Relaxed structures from a DFT study of the reaction H(g) + Cl* → HCl(g) (abstraction by a radical) at a surface Si atom on otherwise H-covered 4H-SiC(11-20)

They can include metastable forms and reference structures, such as a clean host or a free molecule. Learned potentials proposed many of the starting structures, and made any amorphous part.

A slab (C40ClH31Si40), relaxed in r2SCAN+rVV10 with the first 32 atoms held:
112
Lattice="10.6518 0 0 0 10.0684 0 0 0 25" pbc="T T F"
H 0.185 2.021 6
H 5.511 2.021 6
H 3.736 4.538 6
H 9.062 4.538 6
H 1.59 7.055 6
H 6.916 7.055 6
H 3.365 9.572 6
H 8.691 9.572 6
H 3.172 2.25 6.335
H 8.498 2.25 6.335
H 1.397 4.767 6.335
H 6.723 4.767 6.335
H 3.929 7.284 6.335
H 9.255 7.284 6.335
H 0.379 9.801 6.335
H 5.704 9.801 6.335
Si 2.663 0 7.217
Si 7.989 0 7.217
C 2.663 1.89 7.217
C 7.989 1.89 7.217
Si 0.888 2.517 7.217
Si 6.213 2.517 7.217
C 0.888 4.407 7.217
C 6.213 4.407 7.217
Si 4.438 5.034 7.217
Si 9.764 5.034 7.217
C 4.438 6.924 7.217
C 9.764 6.924 7.217
Si 0.888 7.551 7.217
Si 6.213 7.551 7.217
C 0.888 9.441 7.217
C 6.213 9.441 7.217
Si 5.316 0.004 8.738
Si 10.643 0.004 8.738
C -0.001 1.895 8.743
C 5.324 1.895 8.742
Si 3.554 2.521 8.74
Si 8.881 2.521 8.738
C 8.881 4.402 8.744
Si 1.784 5.038 8.74
Si 7.11 5.038 8.737
C 1.777 6.929 8.742
C 7.102 6.929 8.742
Si 3.546 7.555 8.737
Si 8.873 7.555 8.738
C 3.546 9.436 8.744
C 8.872 9.436 8.744
C 3.554 4.402 8.752
Si 2.658 0.004 10.278
Si 7.983 0.003 10.278
C 2.665 1.898 10.277
C 7.988 1.895 10.273
Si 0.891 2.519 10.279
Si 6.215 2.518 10.277
C 0.896 4.406 10.276
C 6.215 4.406 10.272
Si 4.443 5.038 10.288
Si 9.771 5.037 10.277
C 4.437 6.928 10.273
C 9.765 6.929 10.273
Si 0.886 7.554 10.277
Si 6.211 7.555 10.276
C 0.884 9.44 10.273
C 6.208 9.441 10.273
Si 5.318 0.004 11.81
Si 10.643 0.002 11.809
C 5.323 1.893 11.813
C 10.647 1.89 11.811
Si 3.553 2.517 11.82
Si 8.882 2.523 11.806
C 8.876 4.404 11.809
Si 1.776 5.038 11.82
Si 7.114 5.038 11.8
C 1.778 6.926 11.814
C 7.107 6.927 11.809
Si 3.544 7.561 11.803
Si 8.874 7.558 11.808
C 3.548 9.439 11.813
C 8.874 9.439 11.813
C 3.552 4.405 11.853
Si 2.651 0.008 13.337
Si 7.986 0.018 13.338
C 2.637 1.875 13.315
C 7.975 1.89 13.315
Si 0.888 2.522 13.336
Si 6.222 2.522 13.335
C 0.846 4.384 13.309
C 6.2 4.388 13.307
Si 9.76 5.047 13.336
Si 4.483 5.076 13.334
C 4.465 6.932 13.305
C 9.778 6.919 13.316
Si 0.879 7.556 13.338
Si 6.218 7.567 13.331
C 0.907 9.417 13.31
C 6.241 9.426 13.311
H 3.14 2.241 14.216
H 8.481 2.261 14.214
H 1.353 4.731 14.216
H 6.717 4.737 14.211
H 3.96 7.292 14.209
H 9.272 7.291 14.215
H 0.396 9.766 14.218
H 5.726 9.768 14.219
H 5.537 2.049 14.571
H 0.197 2.051 14.573
H 9.066 4.585 14.573
H 1.57 7.087 14.574
H 6.9 7.09 14.57
H 3.34 9.609 14.575
H 8.672 9.621 14.578
Cl 3.709 4.572 15.219

A slab (C40ClH32Si40, net moment 1 μB), relaxed in r2SCAN+rVV10 with the first 32 atoms held:
113
Lattice="10.6518 0 0 0 10.0684 0 0 0 25" pbc="T T F"
H 0.185 2.021 6
H 5.511 2.021 6
H 3.736 4.538 6
H 9.062 4.538 6
H 1.59 7.055 6
H 6.916 7.055 6
H 3.365 9.572 6
H 8.691 9.572 6
H 3.172 2.25 6.335
H 8.498 2.25 6.335
H 1.397 4.767 6.335
H 6.723 4.767 6.335
H 3.929 7.284 6.335
H 9.255 7.284 6.335
H 0.379 9.801 6.335
H 5.704 9.801 6.335
Si 2.663 0 7.217
Si 7.989 0 7.217
C 2.663 1.89 7.217
C 7.989 1.89 7.217
Si 0.888 2.517 7.217
Si 6.213 2.517 7.217
C 0.888 4.407 7.217
C 6.213 4.407 7.217
Si 4.438 5.034 7.217
Si 9.764 5.034 7.217
C 4.438 6.924 7.217
C 9.764 6.924 7.217
Si 0.888 7.551 7.217
Si 6.213 7.551 7.217
C 0.888 9.441 7.217
C 6.213 9.441 7.217
Si 5.316 0.004 8.738
Si 10.643 0.004 8.738
C -0.001 1.895 8.743
C 5.324 1.895 8.742
Si 3.554 2.521 8.74
Si 8.881 2.521 8.739
C 8.881 4.402 8.744
Si 1.784 5.038 8.74
Si 7.11 5.038 8.737
C 1.777 6.929 8.742
C 7.102 6.929 8.742
Si 3.546 7.555 8.737
Si 8.873 7.555 8.738
C 3.546 9.436 8.744
C 8.872 9.436 8.744
C 3.554 4.402 8.752
Si 2.658 0.004 10.278
Si 7.983 0.002 10.278
C 2.665 1.898 10.277
C 7.988 1.895 10.273
Si 0.891 2.519 10.279
Si 6.215 2.518 10.277
C 0.896 4.406 10.276
C 6.215 4.406 10.272
Si 4.443 5.038 10.288
Si 9.771 5.037 10.277
C 4.437 6.928 10.273
C 9.765 6.929 10.273
Si 0.886 7.554 10.277
Si 6.211 7.555 10.276
C 0.884 9.44 10.273
C 6.208 9.441 10.273
Si 5.318 0.004 11.81
Si 10.644 0.002 11.809
C 5.323 1.893 11.813
C 10.647 1.89 11.811
Si 3.553 2.517 11.82
Si 8.882 2.523 11.806
C 8.876 4.404 11.809
Si 1.776 5.038 11.82
Si 7.114 5.038 11.8
C 1.778 6.926 11.815
C 7.107 6.927 11.808
Si 3.544 7.562 11.803
Si 8.874 7.558 11.808
C 3.548 9.439 11.813
C 8.874 9.439 11.813
C 3.552 4.404 11.853
Si 2.651 0.008 13.338
Si 7.986 0.018 13.338
C 2.637 1.875 13.315
C 7.975 1.89 13.315
Si 0.888 2.522 13.337
Si 6.222 2.522 13.335
C 0.846 4.384 13.309
C 6.2 4.388 13.307
Si 9.76 5.047 13.337
Si 4.484 5.077 13.334
C 4.466 6.932 13.305
C 9.778 6.919 13.316
Si 0.88 7.556 13.339
Si 6.219 7.566 13.331
C 0.907 9.417 13.311
C 6.241 9.426 13.311
H 3.14 2.24 14.216
H 8.481 2.261 14.214
H 1.353 4.731 14.216
H 6.717 4.737 14.211
H 3.961 7.292 14.209
H 9.272 7.291 14.215
H 0.396 9.766 14.218
H 5.726 9.768 14.219
H 5.538 2.049 14.571
H 0.197 2.051 14.574
H 9.066 4.585 14.573
H 1.57 7.087 14.575
H 6.901 7.09 14.57
H 3.34 9.609 14.575
H 8.672 9.621 14.578
Cl 3.709 4.572 15.218
H 4.924 8.439 19.374

A slab (C40ClH32Si40, net moment 1 μB), relaxed in r2SCAN+rVV10 with the first 32 atoms held:
113
Lattice="10.6518 0 0 0 10.0684 0 0 0 25" pbc="T T F"
H 0.185 2.021 6
H 5.511 2.021 6
H 3.736 4.538 6
H 9.062 4.538 6
H 1.59 7.055 6
H 6.916 7.055 6
H 3.365 9.572 6
H 8.691 9.572 6
H 3.172 2.25 6.335
H 8.498 2.25 6.335
H 1.397 4.767 6.335
H 6.723 4.767 6.335
H 3.929 7.284 6.335
H 9.255 7.284 6.335
H 0.379 9.801 6.335
H 5.704 9.801 6.335
Si 2.663 0 7.217
Si 7.989 0 7.217
C 2.663 1.89 7.217
C 7.989 1.89 7.217
Si 0.888 2.517 7.217
Si 6.213 2.517 7.217
C 0.888 4.407 7.217
C 6.213 4.407 7.217
Si 4.438 5.034 7.217
Si 9.764 5.034 7.217
C 4.438 6.924 7.217
C 9.764 6.924 7.217
Si 0.888 7.551 7.217
Si 6.213 7.551 7.217
C 0.888 9.441 7.217
C 6.213 9.441 7.217
Si 5.316 0.004 8.738
Si 10.643 0.004 8.738
C -0.001 1.895 8.743
C 5.324 1.895 8.742
Si 3.554 2.521 8.74
Si 8.881 2.521 8.739
C 8.881 4.402 8.744
Si 1.784 5.038 8.74
Si 7.11 5.038 8.737
C 1.777 6.929 8.742
C 7.102 6.929 8.742
Si 3.546 7.555 8.737
Si 8.873 7.556 8.738
C 3.546 9.436 8.744
C 8.872 9.436 8.744
C 3.555 4.402 8.753
Si 2.657 0.004 10.278
Si 7.983 0.003 10.278
C 2.665 1.898 10.277
C 7.988 1.895 10.272
Si 0.891 2.519 10.279
Si 6.215 2.518 10.277
C 0.896 4.406 10.276
C 6.215 4.406 10.272
Si 4.443 5.038 10.288
Si 9.771 5.037 10.277
C 4.437 6.928 10.273
C 9.765 6.929 10.273
Si 0.886 7.554 10.277
Si 6.211 7.555 10.276
C 0.884 9.44 10.273
C 6.208 9.441 10.273
Si 5.318 0.004 11.81
Si 10.643 0.002 11.809
C 5.323 1.893 11.813
C 10.647 1.89 11.811
Si 3.554 2.517 11.82
Si 8.882 2.523 11.806
C 8.876 4.404 11.809
Si 1.775 5.038 11.82
Si 7.113 5.038 11.8
C 1.778 6.926 11.814
C 7.107 6.927 11.808
Si 3.544 7.561 11.803
Si 8.874 7.558 11.807
C 3.548 9.439 11.813
C 8.874 9.439 11.813
C 3.552 4.404 11.854
Si 2.651 0.007 13.338
Si 7.986 0.018 13.338
C 2.637 1.874 13.316
C 7.975 1.89 13.315
Si 0.888 2.522 13.337
Si 6.222 2.521 13.334
C 0.845 4.384 13.308
C 6.199 4.388 13.308
Si 9.759 5.047 13.337
Si 4.483 5.076 13.336
C 4.465 6.932 13.306
C 9.778 6.919 13.316
Si 0.879 7.556 13.338
Si 6.218 7.567 13.331
C 0.906 9.417 13.31
C 6.241 9.426 13.311
H 3.14 2.24 14.216
H 8.481 2.261 14.214
H 1.352 4.731 14.216
H 6.718 4.736 14.211
H 3.96 7.293 14.209
H 9.272 7.291 14.215
H 0.396 9.766 14.218
H 5.726 9.768 14.219
H 5.537 2.044 14.568
H 0.196 2.051 14.574
H 9.066 4.585 14.573
H 1.569 7.087 14.573
H 6.902 7.091 14.569
H 3.34 9.607 14.575
H 8.672 9.621 14.578
Cl 3.712 4.575 15.224
H 4.167 4.985 18.505
